Relaxed structures: Fm-3m Al(111) on Fm-3m La(111)

7 cells of Al(111) on 4 of La(111), with [12-3] along [10-1]; the film is strained by −0.1% and −0.1% in the plane and +0.3% along its normal. The learned potential PET-MAD placed the film on the substrate, for up to three pairs of terminations. DFT then relaxed up to 6 Å on each side of the interface, with the rest of the substrate held and the rest of the film rigid, and the same atoms of each slab alone.

The interface (Al42La16), relaxed in r2SCAN+rVV10:
58
Lattice="7.4313 0 0 -3.7156 6.4357 0 0 0 38.4" pbc="T T F"
La 1.861 3.208 7.699
La 5.577 3.208 7.699
La 0.003 6.426 7.699
La 3.719 6.426 7.699
La 1.864 1.062 10.494
La 5.58 1.062 10.494
La 0.007 4.279 10.494
La 3.722 4.279 10.494
La 0.109 6.046 13.518
La 2.058 2.744 13.643
La 5.693 2.92 13.647
La 3.765 5.964 13.612
La 1.949 0.514 16.517
La 5.659 0.616 16.52
La 0.167 3.849 16.525
La 3.814 3.778 16.908
Al 0.453 0.035 19.277
Al 3.436 1.048 19.262
Al 5.975 2.093 19.29
Al 1.276 2.716 19.271
Al -1.092 4.792 19.273
Al 1.645 5.443 19.257
Al 3.801 3.758 19.813
Al 4.846 0.703 21.634
Al 0.08 1.616 21.616
Al 0.618 4.376 21.63
Al -1.52 6.205 21.637
Al 2.69 2.477 21.776
Al -1.98 3.45 21.784
Al 3.233 5.358 21.774
Al 6.449 0.391 24.034
Al 1.671 1.31 24.034
Al 4.325 2.229 24.034
Al -0.452 3.149 24.034
Al 2.202 4.068 24.034
Al -2.575 4.987 24.034
Al 0.079 5.907 24.034
Al 0.61 0.084 26.336
Al 3.264 1.004 26.336
Al 5.918 1.923 26.336
Al 1.141 2.842 26.336
Al 3.795 3.762 26.336
Al -0.983 4.681 26.336
Al 1.671 5.6 26.336
Al 4.86 0.692 28.636
Al 0.083 1.612 28.636
Al 2.737 2.531 28.636
Al 5.391 3.451 28.636
Al 0.614 4.37 28.636
Al 3.268 5.289 28.636
Al -1.509 6.209 28.636
Al 6.451 0.38 30.956
Al 1.674 1.299 30.956
Al 4.328 2.218 30.956
Al -0.449 3.138 30.956
Al 2.205 4.057 30.956
Al -2.572 4.976 30.956
Al 0.082 5.896 30.956

The slab of Fm-3m La(111) alone (La16), relaxed in r2SCAN+rVV10:
16
Lattice="7.4313 0 0 -3.7156 6.4357 0 0 0 22.4" pbc="T T F"
La 1.861 3.208 6.83
La 5.577 3.208 6.83
La 0.003 6.426 6.83
La 3.719 6.426 6.83
La 1.864 1.062 9.625
La 5.58 1.062 9.625
La 0.007 4.279 9.625
La 3.722 4.279 9.625
La 0.574 0.482 12.867
La 4.276 0.454 12.898
La -1.34 3.709 12.885
La 2.415 3.715 12.871
La 2.317 1.526 15.7
La 6.031 1.511 15.706
La 0.444 4.694 15.717
La 4.13 4.733 15.73

The strained slab of Fm-3m Al(111) alone (Al42), relaxed in r2SCAN+rVV10:
42
Lattice="7.4313 0 0 -3.7156 6.4357 0 0 0 25.6" pbc="T T F"
Al 0.594 0.038 6.994
Al 3.248 0.958 6.994
Al 5.902 1.877 6.994
Al 1.124 2.796 6.994
Al 3.778 3.716 6.994
Al -0.999 4.635 6.994
Al 1.655 5.555 6.994
Al 4.819 0.655 9.327
Al 0.042 1.575 9.327
Al 2.696 2.494 9.327
Al 5.35 3.414 9.327
Al 0.573 4.333 9.327
Al 3.227 5.252 9.327
Al -1.55 6.172 9.327
Al 6.409 0.355 11.649
Al 1.632 1.274 11.649
Al 4.286 2.194 11.649
Al -0.491 3.113 11.649
Al 2.163 4.032 11.649
Al -2.614 4.952 11.649
Al 0.04 5.871 11.649
Al 0.571 0.049 13.952
Al 3.224 0.968 13.952
Al 5.878 1.887 13.952
Al 1.101 2.807 13.952
Al 3.755 3.726 13.952
Al -1.022 4.645 13.952
Al 1.632 5.565 13.952
Al 4.821 0.657 16.251
Al 0.044 1.576 16.251
Al 2.698 2.496 16.251
Al 5.352 3.415 16.251
Al 0.575 4.334 16.251
Al 3.229 5.254 16.251
Al -1.549 6.173 16.251
Al 6.412 0.344 18.572
Al 1.635 1.263 18.572
Al 4.289 2.183 18.572
Al -0.488 3.102 18.572
Al 2.166 4.021 18.572
Al -2.612 4.941 18.572
Al 0.042 5.86 18.572
